Relaxed structures from a DFT study of a free-standing 0.44 nm thick (110) film of Ag (Fm-3m); 3 atomic layers

They can include metastable forms, forms that only their symmetry keeps from distorting, and reference structures, such as a clean host or a free molecule. Many lattices were held, and may come from another functional.

A film (3 Ag atoms), relaxed in PBEsol:
3
Lattice="2.9027 0 0 0 4.1051 0 0 0 17.9" pbc="T T F"
Ag 0 0 7.596
Ag 1.451 2.053 8.95
Ag 0 0 10.304

A film (3 Ag atoms), relaxed in r2SCAN:
3
Lattice="2.9027 0 0 0 4.1051 0 0 0 17.9" pbc="T T F"
Ag 0 0 7.563
Ag 1.451 2.053 8.95
Ag 0 0 10.337
